Relaxed structures: P4/nmm LaOBr(001) on P4/nmm TmOI(001)

8 cells of LaOBr(001) on 9 of TmOI(001), with [1-10] along [100]; the film is strained by −1.4% and −1.4% in the plane and +2.4% along its normal. The learned potential PET-MAD placed the film on the substrate, for up to three pairs of terminations. DFT then relaxed up to 6 Å on each side of the interface, with the rest of the substrate held and the rest of the film rigid, and the same atoms of each slab alone.

The interface (48 Br, 36 I, 48 La, 84 O and 36 Tm atoms), relaxed in r2SCAN+rVV10:
252
Lattice="11.5582 0 0 0 11.5582 0 0 0 53.76" pbc="T T F"
I 1.925 3.851 6.995
I 5.778 3.851 6.995
I 9.631 3.851 6.995
I 1.925 7.704 6.995
I 5.778 7.704 6.995
I 9.631 7.704 6.995
I 1.925 11.557 6.995
I 5.778 11.557 6.995
I 9.631 11.557 6.995
Tm 0.001 1.924 8.916
Tm 3.854 1.924 8.916
Tm 7.706 1.924 8.916
Tm 0.001 5.777 8.916
Tm 3.854 5.777 8.916
Tm 7.706 5.777 8.916
Tm 0.001 9.63 8.916
Tm 3.854 9.63 8.916
Tm 7.706 9.63 8.916
O 1.927 1.925 10.031
O 5.78 1.925 10.031
O 9.633 1.925 10.031
O 0.001 3.851 10.031
O 3.854 3.851 10.031
O 7.707 3.851 10.031
O 1.927 5.777 10.031
O 5.78 5.777 10.031
O 9.633 5.777 10.031
O 0.001 7.704 10.031
O 3.854 7.704 10.031
O 7.707 7.704 10.031
O 1.927 9.63 10.031
O 5.78 9.63 10.031
O 9.633 9.63 10.031
O 0.001 11.557 10.031
O 3.854 11.557 10.031
O 7.707 11.557 10.031
Tm 1.926 0 11.143
Tm 5.779 0 11.143
Tm 9.632 0 11.143
Tm 1.926 3.853 11.143
Tm 5.779 3.853 11.143
Tm 9.632 3.853 11.143
Tm 1.926 7.705 11.143
Tm 5.779 7.705 11.143
Tm 9.632 7.705 11.143
I 0 1.926 13.035
I 3.853 1.926 13.035
I 7.705 1.926 13.035
I 0 5.779 13.035
I 3.853 5.779 13.035
I 7.705 5.779 13.035
I 0 9.632 13.035
I 3.853 9.632 13.035
I 7.705 9.632 13.035
I 1.926 0 16.272
I 5.779 0 16.272
I 9.632 0 16.272
I 1.926 3.853 16.272
I 5.779 3.853 16.272
I 9.632 3.853 16.272
I 1.926 7.705 16.272
I 5.779 7.705 16.272
I 9.632 7.705 16.272
Tm 0 1.925 18.171
Tm 3.853 1.928 18.172
Tm 7.704 1.928 18.172
Tm 0 5.781 18.171
Tm 3.854 5.778 18.172
Tm 7.704 5.779 18.172
Tm 0 9.633 18.174
Tm 3.851 9.632 18.17
Tm 7.707 9.632 18.171
O 0 -0.001 19.235
O 3.852 0.002 19.227
O 7.706 0.001 19.229
O 1.927 1.927 19.229
O 5.779 1.928 19.234
O 9.631 1.926 19.228
O 0 3.853 19.221
O 3.854 3.853 19.236
O 7.704 3.853 19.233
O 1.928 5.78 19.229
O 5.779 5.779 19.235
O 9.631 5.78 19.227
O 0 7.707 19.234
O 3.852 7.705 19.228
O 7.706 7.705 19.229
O 1.925 9.632 19.233
O 5.78 9.632 19.221
O 9.633 9.632 19.236
Tm 1.929 0.002 20.289
Tm 9.63 0.003 20.29
Tm 1.923 3.853 20.288
Tm 5.78 3.853 20.293
Tm 9.634 3.853 20.286
Tm 1.928 7.705 20.289
Tm 5.779 7.709 20.287
Tm 9.63 7.704 20.29
Tm 5.779 11.556 20.287
I 3.85 1.921 22.197
I 7.709 1.925 22.191
I 11.555 1.94 22.17
I 3.849 5.786 22.201
I 7.712 5.78 22.193
I 11.556 5.766 22.164
I 0.003 9.631 22.218
I 3.865 9.634 22.16
I 7.692 9.633 22.174
Br 0.204 0.862 25.922
Br 5.971 0.868 25.882
Br 3.072 3.776 25.889
Br 8.881 3.776 25.878
Br 0.204 6.685 25.929
Br 5.97 6.679 25.887
Br 8.888 9.55 25.92
Br 3.067 9.55 25.935
La 3.086 0.882 27.511
La 8.868 0.882 27.508
La 0.199 3.774 27.51
La 5.976 3.774 27.5
La 3.086 6.665 27.513
La 8.868 6.665 27.509
La 0.198 9.553 27.522
La 5.977 9.553 27.51
O 1.643 2.33 28.728
O 4.534 2.331 28.72
O 7.421 2.33 28.717
O 10.31 2.33 28.725
O 1.643 5.216 28.73
O 4.534 5.216 28.721
O 7.42 5.217 28.718
O 10.31 5.217 28.726
O 1.644 8.106 28.742
O 4.534 8.107 28.73
O 7.421 8.107 28.727
O 10.309 8.106 28.738
O 1.644 11 28.74
O 4.534 10.999 28.729
O 7.421 10.999 28.725
O 10.309 11 28.737
La 5.977 0.886 29.945
La 3.089 3.774 29.947
La 8.865 3.774 29.944
La 5.977 6.662 29.946
La 0.197 0.886 29.952
La 0.197 6.662 29.953
La 3.089 9.553 29.954
La 8.865 9.553 29.952
Br 3.087 0.884 31.471
Br 8.867 0.884 31.471
Br 0.198 3.774 31.471
Br 5.977 3.774 31.471
Br 3.087 6.663 31.471
Br 8.867 6.663 31.471
Br 0.198 9.553 31.471
Br 5.977 9.553 31.471
Br 0.198 0.885 33.569
Br 5.977 0.885 33.569
Br 3.087 3.774 33.569
Br 8.867 3.774 33.569
Br 0.198 6.664 33.569
Br 5.977 6.664 33.569
Br 3.087 9.553 33.569
Br 8.867 9.553 33.569
La 3.086 0.885 35.09
La 8.866 0.885 35.09
La 0.197 3.775 35.09
La 5.976 3.775 35.09
La 3.086 6.664 35.09
La 8.866 6.664 35.09
La 0.197 9.554 35.09
La 5.976 9.554 35.09
O 1.642 2.33 36.31
O 4.53 2.33 36.309
O 7.421 2.33 36.31
O 10.309 2.33 36.309
O 1.641 5.219 36.309
O 4.532 5.22 36.31
O 7.42 5.219 36.309
O 10.311 5.22 36.31
O 1.642 8.11 36.31
O 4.53 8.109 36.309
O 7.421 8.11 36.31
O 10.309 8.109 36.309
O 1.641 10.998 36.309
O 4.532 10.999 36.31
O 7.42 10.998 36.309
O 10.311 10.999 36.31
La 0.198 0.887 37.529
La 5.977 0.887 37.529
La 3.087 3.777 37.529
La 8.866 3.777 37.529
La 0.198 6.666 37.529
La 5.977 6.666 37.529
La 3.087 9.556 37.529
La 8.866 9.556 37.529
Br 3.087 0.884 39.051
Br 8.867 0.884 39.051
Br 0.198 3.774 39.051
Br 5.977 3.774 39.051
Br 3.087 6.663 39.051
Br 8.867 6.663 39.051
Br 0.198 9.553 39.051
Br 5.977 9.553 39.051
Br 0.198 0.885 41.149
Br 5.977 0.885 41.149
Br 3.087 3.774 41.149
Br 8.867 3.774 41.149
Br 0.198 6.664 41.149
Br 5.977 6.664 41.149
Br 3.087 9.553 41.149
Br 8.867 9.553 41.149
La 3.088 0.887 42.664
La 8.868 0.887 42.664
La 0.199 3.777 42.664
La 5.978 3.777 42.664
La 3.088 6.666 42.664
La 8.868 6.666 42.664
La 0.199 9.556 42.664
La 5.978 9.556 42.664
O 1.647 2.33 43.892
O 4.537 2.332 43.889
O 7.426 2.33 43.892
O 10.316 2.332 43.889
O 1.647 5.222 43.889
O 4.537 5.22 43.892
O 7.426 5.222 43.889
O 10.316 5.22 43.892
O 1.647 8.11 43.892
O 4.537 8.111 43.889
O 7.426 8.11 43.892
O 10.316 8.111 43.889
O 1.647 11.001 43.889
O 4.537 10.999 43.892
O 7.426 11.001 43.889
O 10.316 10.999 43.892
La 0.202 0.889 45.11
La 5.981 0.889 45.11
La 3.091 3.779 45.11
La 8.87 3.779 45.11
La 0.202 6.668 45.11
La 5.981 6.668 45.11
La 3.091 9.558 45.11
La 8.87 9.558 45.11
Br 3.089 0.884 46.722
Br 8.868 0.884 46.722
Br 0.2 3.774 46.722
Br 5.979 3.774 46.722
Br 3.089 6.663 46.722
Br 8.868 6.663 46.722
Br 0.2 9.553 46.722
Br 5.979 9.553 46.722

The strained slab of P4/nmm LaOBr(001) alone (48 Br, 48 La and 48 O atoms), relaxed in r2SCAN+rVV10:
144
Lattice="11.5582 0 0 0 11.5582 0 0 0 34.56" pbc="T T F"
Br 0.196 0.883 6.873
Br 5.975 0.883 6.872
Br 3.086 3.772 6.872
Br 8.864 3.772 6.872
Br 0.196 6.662 6.873
Br 5.975 6.662 6.872
Br 3.086 9.551 6.872
Br 8.864 9.552 6.873
La 3.086 0.884 8.48
La 8.864 0.885 8.481
La 0.196 3.773 8.48
La 5.975 3.773 8.481
La 3.086 6.664 8.48
La 8.864 6.663 8.481
La 0.195 9.553 8.481
La 5.975 9.553 8.481
O 1.641 2.328 9.699
O 4.531 2.328 9.699
O 7.42 2.328 9.699
O 10.31 2.328 9.698
O 1.641 5.217 9.699
O 4.53 5.217 9.699
O 7.42 5.217 9.699
O 10.309 5.217 9.699
O 1.641 8.107 9.698
O 4.53 8.107 9.698
O 7.42 8.107 9.698
O 10.31 8.107 9.699
O 1.641 10.996 9.699
O 4.53 10.996 9.699
O 7.42 10.996 9.699
O 10.309 10.996 9.699
La 0.195 0.883 10.918
La 5.975 0.883 10.918
La 3.085 3.773 10.918
La 8.864 3.773 10.918
La 0.196 6.662 10.918
La 5.974 6.662 10.918
La 3.085 9.552 10.918
La 8.865 9.552 10.918
Br 3.085 0.882 12.443
Br 8.864 0.882 12.443
Br 0.196 3.771 12.443
Br 5.975 3.771 12.443
Br 3.085 6.661 12.443
Br 8.864 6.661 12.443
Br 0.196 9.55 12.443
Br 5.975 9.55 12.443
Br 0.196 0.882 14.54
Br 5.975 0.882 14.54
Br 3.085 3.772 14.54
Br 8.864 3.772 14.54
Br 0.196 6.661 14.54
Br 5.975 6.661 14.54
Br 3.085 9.551 14.54
Br 8.864 9.551 14.54
La 3.084 0.883 16.062
La 8.863 0.883 16.062
La 0.195 3.772 16.062
La 5.974 3.772 16.062
La 3.084 6.662 16.062
La 8.863 6.662 16.062
La 0.195 9.552 16.062
La 5.974 9.552 16.062
O 1.64 2.328 17.282
O 4.528 2.327 17.281
O 7.419 2.328 17.282
O 10.307 2.327 17.281
O 1.638 5.217 17.281
O 4.529 5.218 17.282
O 7.417 5.217 17.281
O 10.308 5.218 17.282
O 1.64 8.107 17.282
O 4.528 8.107 17.281
O 7.419 8.107 17.282
O 10.307 8.107 17.281
O 1.638 10.996 17.281
O 4.529 10.997 17.282
O 7.417 10.996 17.281
O 10.308 10.997 17.282
La 0.195 0.885 18.501
La 5.975 0.885 18.501
La 3.085 3.774 18.501
La 8.864 3.774 18.501
La 0.195 6.664 18.501
La 5.975 6.664 18.501
La 3.085 9.553 18.501
La 8.864 9.553 18.501
Br 3.085 0.882 20.023
Br 8.864 0.882 20.023
Br 0.196 3.771 20.023
Br 5.975 3.771 20.023
Br 3.085 6.661 20.023
Br 8.864 6.661 20.023
Br 0.196 9.55 20.023
Br 5.975 9.55 20.023
Br 0.196 0.882 22.12
Br 5.975 0.882 22.12
Br 3.085 3.772 22.12
Br 8.864 3.772 22.12
Br 0.196 6.661 22.12
Br 5.975 6.661 22.12
Br 3.085 9.551 22.12
Br 8.864 9.551 22.12
La 3.086 0.885 23.635
La 8.865 0.885 23.635
La 0.197 3.775 23.635
La 5.976 3.775 23.635
La 3.086 6.664 23.635
La 8.865 6.664 23.635
La 0.197 9.554 23.635
La 5.976 9.554 23.635
O 1.645 2.328 24.863
O 4.534 2.33 24.86
O 7.424 2.328 24.863
O 10.313 2.33 24.86
O 1.645 5.219 24.86
O 4.534 5.218 24.863
O 7.424 5.219 24.86
O 10.313 5.218 24.863
O 1.645 8.107 24.863
O 4.534 8.109 24.86
O 7.424 8.107 24.863
O 10.313 8.109 24.86
O 1.645 10.998 24.86
O 4.534 10.997 24.863
O 7.424 10.998 24.86
O 10.313 10.997 24.863
La 0.199 0.887 26.082
La 5.979 0.887 26.082
La 3.089 3.776 26.082
La 8.868 3.776 26.082
La 0.199 6.666 26.082
La 5.979 6.666 26.082
La 3.089 9.555 26.082
La 8.868 9.555 26.082
Br 3.087 0.882 27.693
Br 8.866 0.882 27.693
Br 0.197 3.771 27.693
Br 5.977 3.771 27.693
Br 3.087 6.661 27.693
Br 8.866 6.661 27.693
Br 0.197 9.55 27.693
Br 5.977 9.55 27.693
